Relaxed structures from a DFT study of the aqueous oxidation of the Si-Si bond of SiH2(OH)-SiH2PH2 (a cluster model of phosphorus-doped silicon) by H2O2; 3 further explicit waters, multistep oxidation

They can include metastable forms and fragments. Learned potentials proposed many of the starting structures.

The reactants' complex (15 H, 6 O, 1 P and 2 Si atoms, singlet), relaxed in B3LYP-D4 in a continuum of water:
24
pbc="F F F"
O 0.625 0.46 0.711
Si 1.69 -0.54 1.516
Si 1.277 -2.778 0.926
P 0.996 -3.029 -1.32
O -2.795 1.875 -1.142
O -1.542 2.543 -1.389
O -0.573 2.927 1.084
O 0.612 0.874 -1.891
O -2.026 -0.33 0.21
H 0.715 0.567 -0.285
H 3.091 -0.182 1.163
H 1.475 -0.28 2.962
H 0.038 -3.289 1.573
H 2.409 -3.648 1.344
H 2.044 -2.14 -1.686
H -0.026 -2.046 -1.42
H -2.519 1.021 -0.699
H -1.234 2.798 -0.471
H -1.26 2.884 1.767
H -0.122 2.052 1.119
H -0.212 1.417 -1.866
H 0.365 0.048 -2.335
H -1.112 -0.093 0.483
H -1.915 -1.111 -0.355

The products' complex (15 H, 6 O, 1 P and 2 Si atoms, singlet), relaxed in B3LYP-D4 in a continuum of water:
24
pbc="F F F"
O -0.968 1.07 -1.369
Si -1.908 -0.273 -1.467
Si -0.678 -2.21 0.694
P 1.117 -2.93 -0.469
O -1.71 -1.252 -0.165
O 2.424 0.497 1.061
O 1.778 1.054 -1.538
O -1.32 2.64 0.712
O 0.308 1.434 2.51
H 2.044 0.338 -2.135
H -3.342 0.089 -1.495
H -1.487 -0.974 -2.697
H -0.197 -1.453 1.873
H -1.438 -3.399 1.148
H 0.357 -3.403 -1.574
H 1.407 -1.664 -1.044
H -1.113 1.709 -0.604
H 2.532 -0.461 1.152
H 2.214 0.644 0.104
H 0.792 1.036 -1.544
H -0.718 2.242 1.398
H -1.004 3.548 0.587
H -0.16 0.659 2.86
H 1.071 1.058 1.999

An intermediate (15 H, 6 O, 1 P and 2 Si atoms, singlet), relaxed in B3LYP-D4 in a continuum of water:
24
pbc="F F F"
O -2.131 -0.341 -0.599
Si -1.433 -1.298 0.652
Si 0.36 -0.641 2.053
P 0.515 1.638 1.991
O -0.11 -1.74 -0.635
O -0.679 -2.284 -1.869
O 1.302 0.013 -1.74
O -0.751 1.52 -2.01
O 3.005 1.32 -0.281
H -2.985 0.041 -0.348
H -2.431 -0.766 1.704
H -1.858 -2.729 0.705
H 1.741 -1.126 1.77
H 0.021 -1.088 3.436
H 0.691 1.877 3.379
H -0.878 1.909 1.978
H 0.794 -0.735 -1.2
H -1.368 -1.62 -2.077
H 1.99 0.471 -1.148
H 0.562 0.696 -1.935
H -1.107 1.568 -2.91
H -1.334 0.878 -1.525
H 2.438 1.681 0.43
H 3.649 0.756 0.178

An intermediate (15 H, 6 O, 1 P and 2 Si atoms, singlet), relaxed in B3LYP-D4 in a continuum of water:
24
pbc="F F F"
O -1.953 1.208 -0.775
Si -1.041 -0.753 0.039
Si 0.109 0.649 1.53
P -1.256 1.501 3.142
O -0.303 -2.325 0.351
O -0.412 -2.639 1.764
O 2.312 0.594 -1.612
O 0.138 2.201 -2.142
O 2.328 -1.931 -0.451
H -2.315 1.861 -0.155
H -2.453 -1.013 0.394
H -0.685 -0.81 -1.394
H 0.706 1.818 0.834
H 1.207 -0.074 2.225
H -1.897 0.268 3.44
H -2.262 1.936 2.235
H 2.918 0.534 -2.366
H -1.095 -3.334 1.765
H 2.29 -0.316 -1.228
H 0.895 1.586 -1.975
H -0.005 2.172 -3.1
H -1.234 1.67 -1.289
H 1.432 -2.193 -0.137
H 2.575 -2.611 -1.096
